Relaxed point defects in Ta3Ge (P42/n)

Each is one defect in a periodic cell, named by the atoms that it adds and removes. Nearby atoms may have rearranged, and its site needn't be the most stable one. Unless it was free, the lattice is the bulk crystal's, which may come from another functional.

As in place of one Ge atom (AsGe15Ta48), relaxed in r2SCAN:
64
Lattice="0 0 10.4971 0 -10.2545 -5.2486 10.2545 0 5.2486" pbc="T T T"
Ta 2.727 -9.218 -2.775
As 0.458 -7.981 -2.451
Ta 5.512 -9.62 -1.235
Ge 2.859 -9.782 -0.174
Ge 2.271 -5.599 -0.17
Ta 1.038 -7.873 0.157
Ta 4.091 -7.509 0.151
Ta 3.439 -3.577 1.14
Ta 1.692 -1.554 1.14
Ta 0.384 -4.494 1.235
Ta 9.628 -9.874 1.391
Ta 5.763 -5.511 1.39
Ta 6.679 -8.562 1.482
Ta 8.703 -6.812 1.48
Ge 5.604 -2.856 2.449
Ta 2.745 -9.22 2.467
Ta 2.381 -6.162 2.47
Ge 0.474 -7.986 2.801
Ge 4.653 -7.397 2.796
Ta 7.874 -4.094 2.779
Ta 1.551 -3.436 3.766
Ta 3.579 -1.689 3.763
Ta 4.493 -4.743 3.858
Ta 0.633 -0.387 3.862
Ta 5.511 -9.619 4.014
Ta 9.874 -5.76 4.012
Ta 8.559 -8.71 4.108
Ta 6.817 -6.681 4.109
Ge 2.855 -9.778 5.076
Ge 2.273 -5.6 5.076
Ta 6.163 -2.745 5.093
Ta 9.222 -2.387 5.094
Ta 1.032 -7.864 5.404
Ta 4.093 -7.509 5.402
Ge 7.985 -4.656 5.422
Ge 7.4 -0.476 5.425
Ta 3.439 -3.579 6.389
Ta 1.691 -1.55 6.391
Ta 0.384 -4.487 6.479
Ta 4.745 -0.634 6.482
Ta 9.621 -9.871 6.638
Ta 5.762 -5.513 6.638
Ta 6.681 -8.564 6.732
Ta 8.708 -6.816 6.735
Ta 2.377 -6.166 7.724
Ge 5.603 -2.856 7.698
Ge 9.781 -2.273 7.698
Ge 4.651 -7.402 8.043
Ta 7.872 -4.094 8.026
Ta 7.514 -1.034 8.029
Ta 1.548 -3.437 9.012
Ta 3.577 -1.69 9.016
Ta 4.491 -4.744 9.104
Ta 0.634 -0.383 9.109
Ta 9.87 -5.762 9.264
Ta 8.564 -8.707 9.359
Ta 6.817 -6.678 9.354
Ta 6.16 -2.743 10.34
Ta 9.223 -2.383 10.342
Ge 7.983 -4.651 10.669
Ge 7.396 -0.476 10.673
Ta 4.743 -0.63 11.733
Ge 9.78 -2.267 12.947
Ta 7.511 -1.033 13.279
